Relaxed structures: Pm-3m ZrIr3(100) on Pm-3m BaNbO3(100)

1 cell of ZrIr3(100) on 1 of BaNbO3(100), with [001] along [010]; the film is strained by +3.7% and +3.7% in the plane and −2.8% along its normal. The learned potential PET-MAD placed the film on the substrate, for up to three pairs of terminations. DFT then relaxed up to 6 Å on each side of the interface, with the rest of the substrate held and the rest of the film rigid, and the same atoms of each slab alone.

The interface (3 Ba, 9 Ir, 3 Nb, 9 O and 3 Zr atoms), relaxed in r2SCAN+rVV10:
27
Lattice="4.0871 0 0 0 4.0871 0 0 0 35.84" pbc="T T F"
O 2.041 2.039 7.069
Ba 0.006 4.086 7.153
O 0 2.042 9.082
Nb 2.043 2.041 9.082
O 2.045 4.084 9.082
O 2.043 2.043 11.133
Ba 4.085 4.083 11.168
O 4.086 2.042 13.145
O 2.042 4.085 13.145
Nb 2.042 2.042 13.199
O 2.042 2.042 15.174
Ba 4.085 4.086 15.234
O 4.085 2.043 17.061
O 2.041 4.086 17.061
Nb 2.042 2.043 17.37
Ir 4.085 2.043 19.191
Ir 2.041 4.086 19.191
Ir 2.041 2.042 21.111
Zr 4.084 4.086 21.069
Ir 4.085 2.043 23.017
Ir 2.04 4.086 23.017
Zr 4.081 0 24.873
Ir 2.042 2.042 24.919
Ir 0.004 2.04 26.859
Ir 2.044 4.086 26.858
Zr 0 0.001 28.708
Ir 2.047 2.039 28.665

The strained slab of Pm-3m ZrIr3(100) alone (9 Ir and 3 Zr atoms), relaxed in r2SCAN+rVV10:
12
Lattice="4.0871 0 0 0 4.0871 0 0 0 23.04" pbc="T T F"
Ir 4.08 2.047 6.816
Ir 2.037 4.085 6.816
Zr 4.08 0.002 8.608
Ir 2.037 2.044 8.56
Ir 2.036 0.001 10.551
Ir 4.08 2.045 10.552
Zr 4.077 0.002 12.387
Ir 2.038 2.044 12.433
Ir 2.04 0.001 14.373
Ir 4.086 2.042 14.373
Zr 4.083 0.002 16.222
Ir 2.043 2.04 16.179

The interface (3 Ba, 9 Ir, 3 Nb, 9 O and 3 Zr atoms), relaxed in r2SCAN+rVV10:
27
Lattice="4.0871 0 0 0 4.0871 0 0 0 35.84" pbc="T T F"
O 2.041 2.039 6.832
Ba 0.006 4.086 6.917
O 0 2.042 8.845
Nb 2.043 2.041 8.846
O 2.045 4.084 8.845
O 2.043 2.043 10.897
Ba 4.085 4.083 10.931
O 4.086 2.041 12.891
O 2.042 4.086 12.891
Nb 2.042 2.042 13.025
O 2.043 2.044 14.888
Ba 4.087 0 15.222
O 2.042 0.001 17.076
O 4.087 2.043 17.075
Nb 2.045 2.046 17.497
Zr 0.004 0.004 19.572
Ir 2.046 2.047 19.854
Ir 2.047 0.004 21.488
Ir 0.003 2.048 21.488
Zr 0.003 0.005 23.477
Ir 2.047 2.048 23.478
Ir 2.046 0.003 25.348
Ir 0.003 2.049 25.349
Zr 0.007 0.008 27.272
Ir 2.046 2.047 27.327
Ir 2.052 0 29.053
Ir 0.003 2.051 29.052

The strained slab of Pm-3m ZrIr3(100) alone (9 Ir and 3 Zr atoms), relaxed in r2SCAN+rVV10:
12
Lattice="4.0871 0 0 0 4.0871 0 0 0 23.04" pbc="T T F"
Zr 0.005 0.014 6.886
Ir 2.049 2.053 6.956
Ir 2.049 0.011 8.684
Ir 0.006 2.055 8.685
Zr 0.005 0.012 10.652
Ir 2.049 2.055 10.687
Ir 2.049 0.011 12.518
Ir 0.006 2.057 12.519
Zr 0.009 0.015 14.442
Ir 2.049 2.054 14.496
Ir 2.054 0.007 16.222
Ir 0.006 2.058 16.221

The interface (3 Ba, 9 Ir, 3 Nb, 9 O and 3 Zr atoms), relaxed in r2SCAN+rVV10:
27
Lattice="4.0871 0 0 0 4.0871 0 0 0 35.84" pbc="T T F"
O 0.001 2.045 6.911
O 2.042 4.086 6.91
Nb 2.044 2.044 6.979
O 2.045 2.043 8.915
Ba 4.085 4.085 8.872
O 2.046 0 10.972
O 0.002 2.044 10.973
Nb 2.045 2.043 10.978
Ba 0.002 0 12.992
O 2.046 2.043 13.037
O 2.046 0 15.011
O 0.003 2.043 15.011
Nb 2.046 2.043 15.044
Ba 0.003 0 16.909
O 2.046 2.043 17.13
Zr 2.047 2.044 19.348
Ir 0.004 0 19.757
Ir 2.047 0 21.379
Ir 0.004 2.044 21.379
Zr 2.047 2.044 23.313
Ir 0.004 0 23.395
Ir 2.048 0.001 25.195
Ir 0.003 2.043 25.194
Zr 2.051 2.047 27.118
Ir 0.004 4.086 27.173
Ir 2.048 0.003 28.898
Ir 0.009 2.039 28.899
